Relaxed structures: Fd-3m Si(111) on R-3m Sb2Te3(0001)

9 cells of Si(111) on 7 of Sb2Te3(0001), with [1-10] along [41-50]; the film is strained by −1.7% and −1.7% in the plane and +0.9% along its normal. The learned potential PET-MAD placed the film on the substrate, for up to three pairs of terminations. DFT then relaxed up to 6 Å on each side of the interface, with the rest of the substrate held and the rest of the film rigid, and the same atoms of each slab alone.

The interface (H9Sb42Si144Te63), relaxed in r2SCAN+rVV10:
258
Lattice="-2.141 11.1251 0 -8.5641 -7.4168 0 0 0 69.12" pbc="T T F"
Te -6.418 -3.708 7.044
Te -8.559 0 7.044
Te -4.277 0 7.044
Te -10.7 3.709 7.044
Te -6.418 3.709 7.044
Te -2.136 3.709 7.044
Te -4.277 7.417 7.044
Sb -8.56 -2.469 8.735
Sb -4.278 -2.469 8.735
Sb -6.419 1.239 8.735
Sb -2.137 1.239 8.735
Sb -8.56 4.948 8.735
Sb -4.278 4.948 8.735
Sb -2.137 8.656 8.735
Te -8.562 -4.942 10.707
Te -6.421 -1.234 10.707
Te -2.139 -1.234 10.707
Te -8.562 2.474 10.707
Te -4.28 2.474 10.707
Te -6.421 6.183 10.707
Te -2.139 6.183 10.707
Sb -6.423 -3.708 12.675
Sb -8.564 0 12.675
Sb -4.282 0 12.675
Sb 0 0 12.675
Sb -6.423 3.708 12.675
Sb -2.141 3.708 12.675
Sb -4.282 7.417 12.675
Te -8.564 -2.472 14.376
Te -4.282 -2.472 14.376
Te -6.423 1.236 14.376
Te -2.141 1.236 14.376
Te -8.564 4.944 14.376
Te -4.282 4.944 14.376
Te -2.141 8.653 14.376
Te -8.564 -4.945 17.405
Te -6.423 -1.236 17.405
Te -2.141 -1.236 17.405
Te -8.564 2.472 17.405
Te -4.282 2.472 17.405
Te -6.423 6.181 17.405
Te -2.141 6.181 17.405
Sb -6.423 -3.708 19.106
Sb -8.564 0 19.106
Sb -4.282 0 19.106
Sb 0 0 19.106
Sb -6.423 3.708 19.106
Sb -2.141 3.708 19.106
Sb -4.282 7.417 19.106
Te -8.564 -2.472 21.08
Te -4.282 -2.472 21.08
Te -6.423 1.236 21.08
Te -2.141 1.236 21.08
Te -8.564 4.944 21.08
Te -4.282 4.944 21.08
Te -2.141 8.653 21.08
Sb -8.564 -4.945 23.053
Sb -6.423 -1.236 23.053
Sb -2.141 -1.236 23.053
Sb -8.564 2.472 23.053
Sb -4.282 2.472 23.053
Sb -6.423 6.181 23.053
Sb -2.141 6.181 23.053
Te -6.423 -3.708 24.755
Te -8.564 0 24.755
Te -4.282 0 24.755
Te 0 0 24.755
Te -6.423 3.708 24.755
Te -2.141 3.708 24.755
Te -4.282 7.417 24.755
Te -8.564 -2.472 27.784
Te -4.282 -2.472 27.784
Te -6.423 1.236 27.784
Te -2.141 1.236 27.784
Te -8.564 4.944 27.784
Te -4.282 4.944 27.784
Te -2.141 8.653 27.784
Sb -8.564 -4.945 29.485
Sb -6.423 -1.236 29.485
Sb -2.141 -1.236 29.485
Sb -8.564 2.472 29.485
Sb -4.282 2.472 29.485
Sb -6.423 6.181 29.485
Sb -2.141 6.181 29.485
Te -2.145 3.699 31.424
Te -8.55 -7.394 31.494
Te -6.419 -3.71 31.481
Te -8.571 -0.011 31.474
Te -4.261 -0.017 31.513
Te -6.403 3.685 31.493
Te -4.266 7.397 31.472
Sb -8.597 -2.395 33.417
Sb -4.31 -2.399 33.371
Sb -2.073 1.201 33.427
Sb -4.285 4.923 33.415
Sb -6.341 1.132 33.51
Sb -8.527 5.05 33.501
Sb -2.281 8.597 33.491
Te -6.491 -1.298 35.241
Te -2.167 -1.15 35.245
Te -8.587 2.468 35.18
Te -8.431 -4.847 35.3
Te -4.279 2.301 35.298
Te -6.318 6.11 35.258
Te -2.26 6.261 35.307
Si -2.216 3.808 37.532
Si -4.381 -2.361 37.575
Si -7.934 -1.155 37.694
Si -1.517 0.065 37.72
Si -7.331 -4.806 37.785
Si -4.994 1.394 37.777
Si -8.639 2.549 37.775
Si -5.819 5.093 37.758
Si -2.922 7.394 37.763
Si -6.472 -2.762 38.511
Si -3.655 -0.365 38.51
Si -7.17 0.893 38.464
Si -0.904 2.167 38.547
Si -4.302 3.473 38.52
Si -7.981 4.663 38.467
Si -5.115 7.166 38.513
Si -2.248 9.513 38.464
Si -1.483 5.77 38.568
Si -7.201 0.915 40.838
Si -7.955 4.625 40.846
Si -2.224 9.54 40.839
Si -6.511 -2.82 40.859
Si -3.665 -0.313 40.86
Si -0.832 2.125 40.887
Si -4.38 3.428 40.872
Si -1.482 5.838 40.898
Si -5.067 7.099 40.863
Si -8.64 -3.239 41.687
Si -5.8 -0.751 41.665
Si -9.344 0.496 41.665
Si -2.974 1.748 41.68
Si -6.516 2.982 41.663
Si -10.091 4.192 41.664
Si -3.637 5.465 41.686
Si -7.211 6.676 41.668
Si -4.37 9.164 41.666
Si -8.649 -3.21 44.025
Si -5.794 -0.737 44.025
Si -9.362 0.499 44.025
Si -2.939 1.735 44.025
Si -6.508 2.971 44.025
Si -10.076 4.207 44.025
Si -3.653 5.443 44.025
Si -7.221 6.679 44.025
Si -4.367 9.152 44.025
Si -7.222 -4.858 44.837
Si -4.367 -2.385 44.837
Si -7.936 -1.149 44.837
Si -1.512 0.087 44.837
Si -5.081 1.323 44.837
Si -8.649 2.559 44.837
Si -2.226 3.795 44.837
Si -5.795 5.031 44.837
Si -2.94 7.504 44.837
Si -7.221 -4.858 47.189
Si -4.367 -2.386 47.189
Si -7.935 -1.149 47.189
Si -1.512 0.087 47.189
Si -5.08 1.323 47.189
Si -8.649 2.559 47.189
Si -2.226 3.795 47.189
Si -5.794 5.031 47.189
Si -2.939 7.503 47.189
Si -6.508 -2.797 48.002
Si -3.654 -0.325 48.002
Si -7.222 0.911 48.002
Si -0.799 2.147 48.002
Si -4.367 3.383 48.002
Si -7.936 4.619 48.002
Si -1.512 5.855 48.002
Si -5.081 7.092 48.002
Si -2.226 9.564 48.002
Si -6.508 -2.798 50.353
Si -3.653 -0.325 50.353
Si -7.221 0.911 50.353
Si -0.798 2.147 50.353
Si -4.367 3.383 50.353
Si -7.935 4.619 50.353
Si -1.512 5.855 50.353
Si -5.08 7.091 50.353
Si -2.226 9.564 50.353
Si -8.649 -3.21 51.166
Si -5.795 -0.737 51.166
Si -9.363 0.499 51.166
Si -2.94 1.735 51.166
Si -6.508 2.971 51.166
Si -10.077 4.207 51.166
Si -3.654 5.443 51.166
Si -7.222 6.679 51.166
Si -4.367 9.152 51.166
Si -8.649 -3.21 53.517
Si -5.794 -0.737 53.517
Si -9.362 0.499 53.517
Si -2.939 1.735 53.517
Si -6.508 2.971 53.517
Si -10.076 4.207 53.517
Si -3.653 5.443 53.517
Si -7.221 6.679 53.517
Si -4.367 9.152 53.517
Si -7.222 -4.858 54.33
Si -4.367 -2.385 54.33
Si -7.936 -1.149 54.33
Si -1.512 0.087 54.33
Si -5.081 1.323 54.33
Si -8.649 2.559 54.33
Si -2.226 3.795 54.33
Si -5.795 5.031 54.33
Si -2.94 7.504 54.33
Si -7.22 -4.859 56.675
Si -4.365 -2.387 56.675
Si -7.934 -1.151 56.675
Si -1.511 0.085 56.675
Si -5.079 1.321 56.675
Si -8.647 2.557 56.675
Si -2.224 3.794 56.675
Si -5.793 5.03 56.675
Si -2.938 7.502 56.675
Si -6.506 -2.799 57.482
Si -3.651 -0.326 57.482
Si -7.22 0.91 57.482
Si -0.797 2.146 57.482
Si -4.365 3.382 57.482
Si -7.933 4.618 57.482
Si -1.51 5.854 57.482
Si -5.079 7.09 57.482
Si -2.224 9.563 57.482
Si -6.51 -2.798 59.828
Si -3.655 -0.326 59.828
Si -7.224 0.91 59.828
Si -0.801 2.146 59.828
Si -4.369 3.382 59.828
Si -7.937 4.618 59.828
Si -1.514 5.854 59.828
Si -5.083 7.091 59.828
Si -2.228 9.563 59.828
Si -8.65 -3.21 60.614
Si -5.796 -0.738 60.614
Si -9.364 0.498 60.614
Si -2.941 1.734 60.614
Si -6.51 2.97 60.614
Si -10.078 4.206 60.614
Si -3.655 5.443 60.614
Si -7.223 6.679 60.614
Si -4.369 9.151 60.614
H -8.649 -3.208 62.108
H -5.794 -0.736 62.108
H -9.363 0.5 62.108
H -2.939 1.737 62.108
H -6.508 2.973 62.108
H -10.076 4.209 62.108
H -3.653 5.445 62.108
H -7.222 6.681 62.108
H -4.367 9.153 62.108

The strained slab of Fd-3m Si(111) alone (H9Si144), relaxed in r2SCAN+rVV10:
153
Lattice="-2.141 11.1251 0 -8.5641 -7.4168 0 0 0 38.4" pbc="T T F"
Si -4.35 -2.401 6.696
Si -8.632 2.543 6.696
Si -2.209 3.779 6.696
Si -7.202 -4.871 7.626
Si -7.92 -1.161 7.627
Si -1.497 0.075 7.627
Si -5.061 1.309 7.626
Si -5.779 5.019 7.627
Si -2.92 7.49 7.626
Si -6.321 -2.776 7.918
Si -3.697 -0.513 7.944
Si -7.316 1.03 7.921
Si -0.893 2.267 7.921
Si -4.18 3.405 7.917
Si -7.979 4.431 7.944
Si -1.556 5.667 7.944
Si -5.175 7.211 7.921
Si -2.039 9.586 7.917
Si -6.491 -2.823 10.313
Si -3.647 -0.363 10.322
Si -7.215 0.889 10.314
Si -0.792 2.126 10.314
Si -4.351 3.358 10.313
Si -7.929 4.582 10.322
Si -1.506 5.818 10.322
Si -5.074 7.07 10.314
Si -2.21 9.538 10.313
Si -8.629 -3.235 11.13
Si -5.791 -0.758 11.13
Si -9.355 0.466 11.127
Si -2.932 1.702 11.127
Si -6.488 2.945 11.13
Si -10.074 4.186 11.13
Si -3.65 5.422 11.13
Si -7.213 6.647 11.127
Si -4.347 9.126 11.13
Si -8.637 -3.233 13.481
Si -5.782 -0.761 13.481
Si -9.35 0.475 13.481
Si -2.927 1.712 13.481
Si -6.496 2.948 13.481
Si -10.064 4.184 13.481
Si -3.641 5.42 13.481
Si -7.209 6.656 13.481
Si -4.355 9.128 13.481
Si -7.21 -4.881 14.293
Si -4.355 -2.409 14.293
Si -7.923 -1.173 14.293
Si -1.5 0.063 14.293
Si -5.069 1.3 14.293
Si -8.637 2.536 14.293
Si -2.214 3.772 14.293
Si -5.782 5.008 14.293
Si -2.928 7.48 14.293
Si -7.209 -4.881 16.645
Si -4.355 -2.409 16.645
Si -7.923 -1.173 16.645
Si -1.5 0.063 16.645
Si -5.068 1.3 16.645
Si -8.637 2.536 16.645
Si -2.214 3.772 16.645
Si -5.782 5.008 16.645
Si -2.927 7.48 16.645
Si -6.496 -2.821 17.458
Si -3.641 -0.349 17.458
Si -7.21 0.888 17.458
Si -0.787 2.124 17.458
Si -4.355 3.36 17.458
Si -7.923 4.596 17.458
Si -1.5 5.832 17.458
Si -5.069 7.068 17.458
Si -2.214 9.54 17.458
Si -6.496 -2.821 19.809
Si -3.641 -0.349 19.809
Si -7.209 0.887 19.809
Si -0.786 2.124 19.809
Si -4.355 3.36 19.809
Si -7.923 4.596 19.809
Si -1.5 5.832 19.809
Si -5.068 7.068 19.809
Si -2.214 9.54 19.809
Si -8.637 -3.233 20.622
Si -5.782 -0.761 20.622
Si -9.351 0.476 20.622
Si -2.928 1.712 20.622
Si -6.496 2.948 20.622
Si -10.065 4.184 20.622
Si -3.641 5.42 20.622
Si -7.21 6.656 20.622
Si -4.355 9.128 20.622
Si -8.637 -3.233 22.973
Si -5.782 -0.761 22.973
Si -9.35 0.475 22.973
Si -2.927 1.712 22.973
Si -6.496 2.948 22.973
Si -10.064 4.184 22.973
Si -3.641 5.42 22.973
Si -7.209 6.656 22.973
Si -4.355 9.128 22.973
Si -7.21 -4.881 23.786
Si -4.355 -2.409 23.786
Si -7.923 -1.173 23.786
Si -1.5 0.063 23.786
Si -5.069 1.3 23.786
Si -8.637 2.536 23.786
Si -2.214 3.772 23.786
Si -5.782 5.008 23.786
Si -2.928 7.48 23.786
Si -7.208 -4.883 26.131
Si -4.353 -2.41 26.131
Si -7.922 -1.174 26.131
Si -1.499 0.062 26.131
Si -5.067 1.298 26.131
Si -8.635 2.534 26.131
Si -2.212 3.77 26.131
Si -5.78 5.006 26.131
Si -2.926 7.479 26.131
Si -6.494 -2.822 26.938
Si -3.639 -0.35 26.938
Si -7.208 0.886 26.938
Si -0.785 2.123 26.938
Si -4.353 3.359 26.938
Si -7.921 4.595 26.938
Si -1.498 5.831 26.938
Si -5.067 7.067 26.938
Si -2.212 9.539 26.938
Si -6.498 -2.822 29.284
Si -3.643 -0.349 29.284
Si -7.212 0.887 29.284
Si -0.788 2.123 29.284
Si -4.357 3.359 29.284
Si -7.925 4.595 29.284
Si -1.502 5.831 29.284
Si -5.071 7.067 29.284
Si -2.216 9.54 29.284
Si -8.638 -3.234 30.07
Si -5.784 -0.761 30.07
Si -9.352 0.475 30.07
Si -2.929 1.711 30.07
Si -6.497 2.947 30.07
Si -10.066 4.183 30.07
Si -3.643 5.419 30.07
Si -7.211 6.655 30.07
Si -4.356 9.128 30.07
H -8.637 -3.231 31.564
H -5.782 -0.759 31.564
H -9.351 0.477 31.564
H -2.927 1.713 31.564
H -6.496 2.949 31.564
H -10.064 4.186 31.564
H -3.641 5.422 31.564
H -7.21 6.658 31.564
H -4.355 9.13 31.564
